Relaxed structures: amorphous Hf37La31Al25Si7 oxide

A learned potential made each cell by melting and quenching, and DFT then relaxed it at 0 K.

A cell of the glass, with its volume free (Al9Hf13La11O62Si3), relaxed in r2SCAN+rVV10:
98
Lattice="11.0256 0 0 0 11.0256 0 0 0 11.0256" pbc="T T T"
O 9.554 6.155 0.174
O 3.306 3.365 0.359
O 0.413 10.61 0.401
La 8.189 4.007 0.566
O 3.758 9.692 0.626
O 0.867 4.675 0.659
O 6.105 5.568 0.789
Hf 9.616 0.675 0.864
Al 4.348 0.372 0.978
Hf 1.425 2.774 1.152
La 8.83 8.509 1.247
O 6.006 10.496 1.352
Hf 1.832 9.682 1.514
O 2.544 0.654 1.625
O 8.009 1.724 1.71
O 3.875 7.547 1.661
O 0.409 7.839 1.701
O 10.735 2.072 1.885
La 3.453 5.204 1.948
Al 5.066 9.009 1.865
O 5.015 1.652 2.084
O 6.496 7.946 2.054
Si 6.472 6.316 2.177
Al 6.587 0.855 2.343
O 9.516 10.382 2.339
O 8.014 5.923 2.532
O 2.221 3.395 2.899
O 5.435 5.729 3.303
O 4.392 9.862 3.276
O 10.585 5.614 3.498
O 1.845 9.084 3.504
Hf 0.572 7.374 3.718
La 3.226 1.393 3.815
O 7.06 0.53 4.032
La 9.57 1.101 4.045
O 2.148 6.116 3.991
O 9.624 7.975 4.292
Hf 8.866 6.002 4.457
O 1.02 1.597 4.651
Hf 3.595 9.086 4.845
La 0.708 3.884 4.889
O 7.465 4.613 4.954
O 9.645 3.039 5.075
O 5.052 2.042 5.222
Hf 5.77 5.559 5.342
O 7.109 7.133 5.251
O 3.916 4.561 5.476
Al 2.867 5.986 5.598
O 4.121 7.211 5.63
O 2.965 10.719 5.619
Hf 6.188 0.532 5.826
O 0.659 7.661 5.779
O 5.466 9.619 5.788
O 10.253 10.825 5.755
O 10.016 5.38 6.121
Hf 9.975 8.945 6.155
Al 6.667 8.444 6.307
O 7.995 9.517 6.743
La 1.2 0.629 6.773
O 1.703 5.542 6.842
O 7.6 1.387 6.946
Hf 4.355 2.993 6.91
O 2.399 2.77 6.974
La 8.461 3.647 6.953
O 5.943 4.444 7.093
Al 0.118 6.432 7.074
O 9.554 7.404 7.448
O 4.845 1.071 7.573
O 6.104 7.571 7.743
O 0.28 9.371 7.656
O 10.675 2.994 8.027
La 8.13 10.923 8.712
O 2.56 10.551 8.833
Al 4.248 0.04 8.875
O 10.62 0.47 8.9
O 4.159 3.614 8.904
O 0.165 6.078 8.946
O 5.719 9.971 8.949
La 1.843 4.25 8.993
O 8.085 5.113 9.119
Si 6.033 8.399 9.148
Si 10.624 2.052 9.323
La 5.779 5.353 9.323
Hf 9.11 6.843 9.298
Hf 0.75 9.776 9.509
O 7.492 8.063 9.825
O 4.872 7.661 9.971
O 9.278 2.174 10.235
O 0.958 2.312 10.169
O 10.363 8.314 10.15
O 4.456 1.017 10.346
Al 4.638 2.752 10.435
O 6.285 3.307 10.483
O 2.693 6.148 10.634
O 1.839 8.47 10.719
O 8.57 10.402 10.812
Hf 0.57 6.625 11.024
Al 3.454 7.757 10.963

A cell of the glass, with its volume free (Al9Hf14La11O62Si2), relaxed in r2SCAN+rVV10:
98
Lattice="10.9788 0 0 0 10.9788 0 0 0 10.9788" pbc="T T T"
Hf 8.544 6.483 0.247
La 6.102 1.735 0.26
O 6.542 6.076 0.336
O 8.473 8.495 0.272
O 2.945 8.215 0.384
O 5.458 10.306 0.534
O 9.186 4.507 0.587
O 1.734 2.555 0.668
Hf 0.158 3.886 0.717
O 1.22 5.678 0.745
Hf 0.718 0.742 0.774
O 4.314 3.079 0.775
Al 5.329 4.702 0.756
Hf 3.04 6.41 1.079
O 10.126 10.374 1.248
O 7.944 2.142 1.446
O 10.455 2.095 1.598
O 10.347 7.466 1.677
Al 9.122 8.967 1.87
O 7.605 10.362 1.958
O 6.21 3.941 2.122
Si 5.927 10.294 2.092
O 4.522 5.694 2.266
Hf 8.147 3.977 2.381
O 1.778 0.29 2.463
O 8.253 6.025 2.538
O 5.383 0.8 2.63
Hf 8.99 0.85 2.612
La 3.293 2.177 2.681
O 0.107 4.513 2.733
Al 0.423 6.34 2.701
O 2.101 6.832 2.901
O 5.353 9.252 3.178
O 9.169 2.686 3.617
Al 5.376 4.687 3.608
O 8.816 8.665 3.595
O 10.391 0.137 3.947
Al 8.889 6.954 3.908
Al 10.756 3.385 4.084
O 4.061 3.68 4.237
La 3.842 7.669 4.18
O 10.576 6.503 4.273
O 7.76 0.735 4.374
O 1.161 2.407 4.432
O 7.037 4.087 4.447
Hf 1.384 0.134 4.514
O 5.433 6.031 4.803
O 2.029 9.201 4.835
O 3.206 0.945 4.959
La 5.424 0.199 5.057
Hf 8.106 2.505 5.478
O 9.851 3.946 5.488
O 8.459 6.42 5.555
La 9.139 10.086 5.65
Al 10.272 5.692 5.914
La 2.604 3.37 6.112
Hf 6.78 5.44 6.14
O 6.691 9.471 6.106
O 6.201 1.927 6.319
O 0.978 5.088 6.392
O 3.158 7.4 6.428
O 0.504 10.518 6.448
O 9.181 1.32 6.721
Hf 1.504 8.634 6.755
O 10.764 7.454 6.954
O 7.756 3.785 7.119
O 6.424 7.104 7.334
Si 6.863 8.673 7.502
O 5.444 4.706 7.642
O 9.768 5.376 7.695
O 8.505 8.644 7.793
O 1.575 2.076 7.879
O 2.543 9.916 7.928
Al 3.338 6.677 8.015
Hf 6.211 2.752 8.188
O 2.757 5.008 8.185
Al 9.321 7.078 8.224
La 9.693 2.923 8.369
Hf 0.739 5.672 8.365
Hf 1.014 0.231 8.472
O 1.818 7.4 8.673
O 6.342 9.549 8.758
O 4.677 1.732 9
O 4.559 7.365 9.02
O 10.694 9.662 9.003
O 7.624 1.693 9.212
Hf 5.959 5.935 9.297
O 7.923 6.429 9.26
O 0.478 4.106 9.658
O 10.316 6.808 9.738
La 4.11 9.596 9.734
La 8.616 10.405 9.716
O 10.589 1.168 9.83
La 3.018 3.222 9.755
O 6.144 3.929 10.028
O 1.935 10.872 10.333
O 4.071 5.397 10.62
La 0.654 8.396 10.734

A cell of the glass, with its volume free (Al9Hf13La11O62Si3), relaxed in r2SCAN+rVV10:
98
Lattice="11.0281 0 0 0 11.0281 0 0 0 11.0281" pbc="T T T"
O 10.479 7.515 0.216
O 0.17 3.304 0.712
Hf 4.868 3.759 0.767
Hf 7.478 9.269 0.779
O 1.467 0.718 0.962
La 9.315 1.385 0.952
O 3.052 2.833 1.052
O 6.374 5.184 1.145
O 5.449 8.82 1.064
O 3.659 5.564 1.198
O 2.15 8.143 1.153
Hf 8.444 5.243 1.341
O 9.312 9.887 1.348
O 4.033 11.018 1.435
O 8.182 7.462 1.7
Al 9.845 8.189 1.687
O 8.246 3.32 1.933
Hf 1.343 2.497 2.183
Si 5.014 9.998 2.156
O 5.494 2.764 2.356
O 10.253 5.463 2.408
La 1.527 6.181 2.506
La 1.825 10.005 2.544
La 5.22 6.823 2.568
O 6.537 10.473 2.568
O 10.628 1.605 2.878
O 11.015 8.234 2.991
O 4.154 9.264 3.299
O 1.845 4.042 3.37
Hf 6.865 3.292 3.569
O 2.163 1.19 3.722
O 8.073 5.205 3.768
O 8.112 1.504 3.973
O 5.658 4.979 4.022
Al 9.829 4.975 4.014
Al 7.383 10.937 4.052
O 3.197 6.559 4.164
Al 9.841 1.797 4.421
O 6.241 7.798 4.622
O 8.52 9.726 4.616
La 3.641 4.119 4.938
O 9.981 3.469 4.963
O 1.666 9.68 4.982
O 5.572 2.523 5.054
La 10.394 8.464 5.205
O 10.592 5.869 5.351
Hf 6.909 6.033 5.4
O 6.252 10.772 5.394
Hf 1.734 0.656 5.551
O 10.696 0.788 5.603
La 3.94 8.454 5.566
Hf 7.279 9.105 6.237
O 2.067 2.458 6.44
O 8.025 4.572 6.354
O 8.243 7.312 6.37
Al 9.82 4.517 6.55
O 5.212 6.009 6.455
O 3.727 0.312 6.627
Hf 5.698 1.301 6.629
O 7.655 1.649 6.976
O 5.591 8.777 7.223
O 3.19 4.65 7.3
O 0.071 8.314 7.448
O 8.538 9.69 7.634
O 5.571 3.198 7.7
La 1.414 6.164 7.721
O 2.629 8.435 7.691
O 1.324 10.796 7.674
La 9.659 0.679 7.859
O 9.665 3.185 7.854
Al 2.437 3.188 7.995
Hf 7.585 3.446 8.048
O 10.274 5.57 7.969
Si 1.257 9.202 8.135
Al 2.984 0.326 8.216
Hf 5.052 5.174 8.27
O 5.796 0.483 8.646
O 6.993 5.316 8.717
O 1.211 4.024 8.867
La 8.85 7.155 8.857
O 2.852 1.859 9.038
O 4.362 6.778 9.402
La 5.071 8.969 9.386
O 0.938 9.21 9.698
O 3.389 10.519 9.691
O 7.551 2.316 9.767
Hf 10.579 3.656 9.831
O 10.242 1.665 9.896
O 4.066 4.348 9.933
Si 6.393 1.194 9.986
O 1.729 6.418 10.09
O 7.33 8.393 10.086
O 9.137 4.938 10.535
Al 3.332 5.872 10.514
O 5.165 1.932 10.772
Al 1.091 7.905 10.812
O 7.111 0.071 10.94
Hf 3.165 1.092 11.003

A cell of the glass, with its volume free (Al10Hf14La12O65Si2), relaxed in r2SCAN+rVV10:
103
Lattice="11.2772 0 0 0 11.2772 0 0 0 11.2772" pbc="T T T"
O 4.943 1.879 0.038
Hf 9.678 3.896 0.023
O 8.512 7.782 0.161
O 3.787 10.225 0.313
O 2.145 1.015 0.411
O 10.629 5.612 0.411
Hf 2.871 2.863 0.541
La 1.622 6.804 0.489
O 7.07 10.92 0.487
O 6.085 6.097 1.064
La 6.461 3.653 1.221
Al 9.726 6.916 1.153
O 5.876 8.635 1.209
Hf 0.145 0.952 1.326
O 11.011 8.102 1.404
O 10.022 10.664 1.748
O 8.932 3.622 1.886
O 3.772 7.186 1.942
La 4.873 0.118 1.984
O 1.301 2.807 1.956
O 4.046 3.623 1.952
Si 5.395 7.292 1.966
La 7.924 9.424 2.234
O 8.725 6.63 2.503
O 1.233 11.075 2.617
O 1.731 5.786 2.716
Hf 11.265 9.502 2.91
O 6.051 2.32 2.995
Al 1.268 4.164 3.058
O 10.476 1.656 3.238
Al 2.728 7.043 3.339
Al 9.739 3.233 3.42
O 6.598 10.835 3.383
O 5.901 7.342 3.512
O 1.675 8.425 3.468
Hf 4.322 3.141 3.921
O 10.998 4.387 3.863
O 9.583 8.936 3.936
O 3.696 1.11 4.07
O 2.313 3.542 4.347
La 9.512 6.349 4.511
La 1.222 1.067 4.602
O 4.953 4.936 4.639
La 7.333 1.278 4.724
O 8.638 3.51 4.839
O 3.436 7.281 4.938
Al 5.144 6.678 4.961
O 0.355 10.15 5.051
O 5.307 2.409 5.596
O 0.049 7.594 5.625
Hf 1.919 8.728 5.572
O 2.981 10.374 5.801
Hf 9.899 9.428 5.943
Hf 4.169 0.692 6.125
O 8.791 11.037 6.225
O 8.771 7.754 6.313
La 1.213 4.176 6.376
O 6.004 11.216 6.409
O 2.48 1.879 6.524
O 6.033 6.728 6.475
O 10.782 2.458 6.601
O 10.302 5.292 6.647
Hf 9.162 3.57 6.87
La 5.532 4.279 6.977
O 7.789 2.094 7.253
O 3.341 4.678 7.439
O 1.808 7.911 7.392
Hf 10.933 7.047 7.624
Hf 7.474 0.02 7.75
O 10.656 9.215 7.805
O 7.663 4.945 7.853
Hf 7.507 7.274 7.874
O 4.375 1.489 8.158
Al 2.645 2.027 8.316
O 7.311 9.323 8.303
O 1.314 3.216 8.553
O 0.83 5.824 8.658
O 1.854 0.582 8.91
O 9.336 7.155 8.854
La 10.918 1.481 8.965
Al 2.509 8.132 8.953
O 9.461 3.501 9.083
O 3.506 9.56 9.07
Hf 2.482 4.892 9.236
O 5.97 3.399 9.297
O 6.27 0.744 9.442
Al 7.693 3.847 9.357
O 8.841 0.159 9.456
Si 5.08 2.035 9.617
O 6.406 7.172 9.621
O 3.495 2.951 9.755
O 3.163 6.734 9.799
O 1.256 8.669 10.148
La 9.969 9.291 10.089
La 5.52 9.407 10.185
Hf 2.168 10.603 10.426
Al 7.644 0.801 10.622
O 7.903 5.003 10.747
O 0.145 11.006 10.827
O 7.906 2.512 10.882
Al 7.227 6.608 11.036
O 10.837 2.332 11.189
O 2.065 4.592 11.209

A cell of the glass, with its volume free (Al9Hf13La11O62Si3), relaxed in r2SCAN+rVV10:
98
Lattice="10.8942 0 0 0 10.8942 0 0 0 10.8942" pbc="T T T"
Hf 5.973 8.835 0.022
O 1.115 1.786 0.142
O 7.8 8.002 0.271
La 8.891 5.745 0.453
O 6.506 5.028 0.608
O 1.983 8.126 0.867
O 2.509 10.704 0.995
La 3.977 6.09 1.15
Hf 6.676 0.853 1.217
O 1.445 5.359 1.31
O 10.782 10.801 1.428
O 4.729 8.357 1.506
O 8.606 1.178 1.873
Al 1.42 1.266 1.925
O 6.797 9.869 1.972
Al 6.695 4.083 2.125
La 9.058 9.11 2.111
O 2.93 2.294 2.166
O 5.935 2.484 2.215
O 9.922 6.935 2.205
O 8.411 4.364 2.329
Hf 1.029 6.948 2.424
Hf 3.242 9.287 2.381
O 4.648 0.095 2.633
O 0.12 2.276 2.693
O 5.437 5.122 2.884
O 3.018 7.116 3.033
O 1.064 8.968 3.083
Al 9.756 1.189 3.226
O 2.111 0.304 3.558
Hf 3.982 1.682 3.774
La 10.084 4.137 3.935
Hf 5.972 9.973 4.014
O 7.992 9.506 4.114
Si 1.055 10.124 4.228
O 4.169 9.085 4.265
O 10.467 10.8 4.309
Si 5.445 4.75 4.448
O 0.882 6.316 4.408
O 8.936 2.092 4.49
O 5.939 1.003 4.608
O 4.383 3.567 4.77
O 6.945 4.166 4.761
La 3.151 7.216 5.331
O 9.293 7.287 5.298
O 5.223 6.025 5.393
O 0.626 2.884 5.488
Hf 7.249 2.236 5.636
O 1.549 9.338 5.552
O 3.404 1.589 5.765
Al 10.827 6.705 5.849
Hf 8.431 8.958 5.998
O 6.317 9.113 5.971
O 10.801 5.098 6.538
O 7.89 0.535 6.649
Al 4.009 3.086 6.7
Si 1.045 3.899 6.671
O 2.613 4.316 6.734
La 10.253 1.218 6.8
O 8.575 3.477 6.807
La 7.148 5.673 6.884
O 5.815 2.789 7.03
O 10.06 9.648 7.072
O 0.814 7.513 7.178
Al 3.114 0.744 7.29
Al 0.982 9.43 7.277
O 1.456 0.254 7.374
Al 5.319 9.09 7.44
O 4.204 7.744 7.459
O 8.035 7.691 7.55
O 4.449 10.577 7.585
O 0.518 3.19 8.08
O 5.148 5.203 8.21
O 3.559 2.142 8.337
La 6.458 0.851 8.588
Hf 9.441 3.811 8.636
Al 4.189 6.574 8.743
O 9.03 1.868 8.914
O 6.366 9.297 8.881
O 1.646 9.071 8.966
O 7.758 4.854 9.105
Hf 0.938 7.129 9.194
La 8.841 9.145 9.254
O 10.583 5.562 9.379
O 2.602 6.131 9.408
O 10.547 10.76 9.692
Hf 5.872 4.206 9.84
O 5.048 7.171 10.143
La 1.431 3.978 10.344
O 6.226 2.327 10.386
O 10.579 8.125 10.522
O 7.997 0.107 10.597
O 9.863 3.438 10.691
O 3.998 4.044 10.651
La 3.736 1.644 10.841
Hf 1.032 9.773 10.82
O 5.317 10.814 10.794
Hf 9.787 1.352 10.857

A cell of the glass, with its volume free (Al9Hf14La11O62Si2), relaxed in r2SCAN+rVV10:
98
Lattice="10.9951 0 0 0 10.9951 0 0 0 10.9951" pbc="T T T"
O 8.644 0.146 -0.001
O 1.987 0.407 0.001
O 5.313 5.176 0.21
La 3.25 6.254 0.319
O 1.322 4.755 0.356
La 8.416 9.078 0.748
La 5.82 2.785 0.751
O 7.19 6.87 0.777
O 10.037 7.053 0.854
O 0.373 9.412 1.22
La 9.467 1.823 1.346
Si 5.04 9.421 1.427
O 3.302 2.735 1.486
Hf 8.727 5.588 1.482
O 4.341 7.937 1.63
Hf 2.675 0.919 1.838
Al 0.133 7.83 1.904
O 7.624 4.022 1.989
Al 0.964 4.945 2.067
O 1.408 6.712 2.162
O 6.474 9.431 2.245
O 4.079 10.506 2.169
O 0.736 0.947 2.337
O 7.043 1.425 2.524
O 10.274 4.817 2.595
La 5.811 6.06 2.713
O 9.194 10.658 2.673
O 3.454 5.501 2.824
O 8.054 6.692 3.136
Hf 0.126 10.307 3.244
O 5.299 3.708 3.292
O 1.354 3.893 3.401
O 10.344 8.311 3.387
Hf 7.355 10.767 3.62
Hf 3.342 3.443 3.659
Hf 2.722 7.234 3.724
O 1.894 9.149 3.726
O 3.11 1.416 3.848
O 9.936 2.335 4.008
Al 8.887 7.743 4.202
La 7.343 3.137 4.311
Al 10.631 3.968 4.283
O 4.619 7.529 4.446
O 8.045 9.143 4.793
La 3.69 10.433 4.982
O 5.886 10.494 5.042
O 9.034 4.486 5.125
O 8.054 0.876 5.242
O 1.871 6.468 5.23
O 10.821 10.748 5.167
Al 9.792 1.191 5.36
O 6.522 5.338 5.559
O 9.603 6.972 5.572
O 3.258 3.553 5.705
O 0.489 4.152 5.887
Hf 5.358 6.867 6.173
La 0.13 8.548 6.38
Hf 8.34 5.757 6.578
Hf 6.919 9.621 6.583
O 2.301 9.472 6.704
O 7.152 7.56 6.754
O 10.029 1.879 6.939
Hf 2.083 5.099 6.913
Al 3.253 2.455 7.147
O 4.949 8.798 7.068
O 3.93 0.767 7.211
O 3.797 6.318 7.19
Al 10.612 3.479 7.264
O 8.882 9.543 7.531
O 1.722 1.706 7.706
O 9.089 4.215 7.823
O 1.432 6.948 7.802
Al 2.134 10.973 7.763
O 9.431 6.987 8.081
O 6.652 10.918 8.14
O 3.193 3.845 8.237
Hf 3.156 8.062 8.202
O 0.692 4.355 8.392
O 0.561 10.402 8.458
O 6.976 5.372 8.59
Si 8.92 8.402 8.697
La 8.99 0.879 8.888
O 3.08 10.022 9.062
Hf 4.935 10.968 9.187
Al 8.103 4.159 9.292
O 7.532 8.24 9.515
O 4.52 7.332 9.562
La 10.953 6.182 9.705
O 10.074 8.787 9.803
La 1.781 2.705 9.969
O 7.55 2.667 9.966
Hf 6.302 6.585 9.988
O 4.579 1.611 10.071
O 1.91 7.92 10.124
O 10.555 2.094 10.291
Hf 1.081 9.755 10.269
O 8.988 5.007 10.546
O 5.369 9.859 10.886
